Relaxed structures: Fd-3m La2Zr2O7(110) on F-43m ZnS(110)

1 cell of La2Zr2O7(110) on 4 of ZnS(110), with [1-10] along [1-10]; the film is strained by −0.4% and −0.4% in the plane and +0.5% along its normal. The learned potential PET-MAD placed the film on the substrate, for up to three pairs of terminations. DFT then relaxed up to 6 Å on each side of the interface, with the rest of the substrate held and the rest of the film rigid, and the same atoms of each slab alone.

The strained slab of Fd-3m La2Zr2O7(110) alone (20 La, 70 O and 20 Zr atoms), relaxed in r2SCAN+rVV10:
110
Lattice="7.595 0 0 0 10.7409 0 0 0 33.6" pbc="T T F"
O 4.003 4.513 7.07
O 7.423 4.513 7.069
La 1.912 3.064 7.287
Zr 5.712 3.417 7.385
O 4.226 1.873 7.616
O 7.199 1.871 7.615
O 1.914 1.181 8.916
O 1.914 4.356 9.115
La 0.039 5.927 9.072
La 3.789 5.926 9.072
O 1.915 7.458 9.142
O 5.712 10.472 9.146
Zr 3.908 0.673 9.229
Zr 7.516 0.673 9.23
O 5.712 4.1 9.217
O 5.712 7.134 9.174
O 0.354 9.93 10.636
O 3.475 9.93 10.636
O 4.11 1.922 10.751
O 7.313 1.921 10.751
Zr 1.915 8.53 10.931
La 5.712 8.581 10.927
La 1.914 3.338 11.146
Zr 5.712 3.299 11.137
O 4.122 4.555 11.4
O 7.301 4.556 11.4
O 0.339 7.254 11.412
O 3.489 7.253 11.414
La 0.015 0.539 12.97
La 3.812 0.536 12.97
O 1.914 1.887 12.969
O 5.711 2.36 12.969
O 1.914 5.04 12.966
Zr 0.015 5.911 12.97
Zr 3.813 5.908 12.969
O 5.712 6.779 12.974
O 1.915 9.456 12.97
O 5.713 9.93 12.97
O 4.133 4.569 14.561
O 7.29 4.566 14.558
O 0.337 7.25 14.56
O 3.493 7.25 14.56
La 1.914 3.224 14.884
Zr 5.711 3.224 14.884
Zr 1.916 8.593 14.885
La 5.712 8.594 14.886
O 4.131 1.877 15.207
O 7.289 1.879 15.21
O 0.341 9.942 15.21
O 3.492 9.939 15.211
Zr 0.016 0.537 16.8
Zr 3.813 0.541 16.8
O 1.914 1.409 16.804
O 5.713 4.085 16.8
O 1.915 4.559 16.801
La 0.015 5.907 16.8
La 3.812 5.91 16.801
O 5.711 7.257 16.8
O 1.913 7.73 16.799
O 5.711 10.41 16.796
O 4.134 1.879 18.39
O 7.29 1.879 18.39
O 0.336 9.939 18.391
O 3.493 9.937 18.388
La 1.914 3.224 18.716
Zr 5.714 3.223 18.715
Zr 1.913 8.594 18.715
La 5.712 8.595 18.714
O 4.139 4.572 19.041
O 7.289 4.569 19.041
O 0.334 7.247 19.037
O 3.492 7.25 19.04
La 0.015 0.539 20.631
La 3.812 0.536 20.63
O 1.914 1.887 20.63
O 5.711 2.36 20.629
O 1.914 5.04 20.626
Zr 0.015 5.911 20.63
Zr 3.813 5.908 20.63
O 5.712 6.779 20.634
O 1.915 9.456 20.631
O 5.713 9.93 20.631
O 4.116 4.552 22.198
O 7.306 4.551 22.194
O 0.344 7.254 22.173
O 3.483 7.256 22.17
La 1.912 3.354 22.442
Zr 5.711 3.299 22.462
Zr 1.915 8.521 22.669
La 5.71 8.584 22.677
O 4.117 1.915 22.838
O 7.305 1.916 22.839
O 0.357 9.926 22.969
O 3.471 9.924 22.97
Zr 3.91 0.68 24.364
Zr 7.514 0.677 24.363
O 5.715 4.097 24.375
O 5.71 7.108 24.392
O 1.913 7.433 24.448
O 5.712 10.476 24.447
O 1.912 4.312 24.492
La 0.039 5.915 24.529
La 3.789 5.915 24.535
O 1.917 1.17 24.682
O 4.229 1.875 25.978
O 7.198 1.877 25.978
Zr 5.712 3.41 26.21
La 1.911 3.041 26.314
O 4.013 4.527 26.535
O 7.414 4.527 26.54
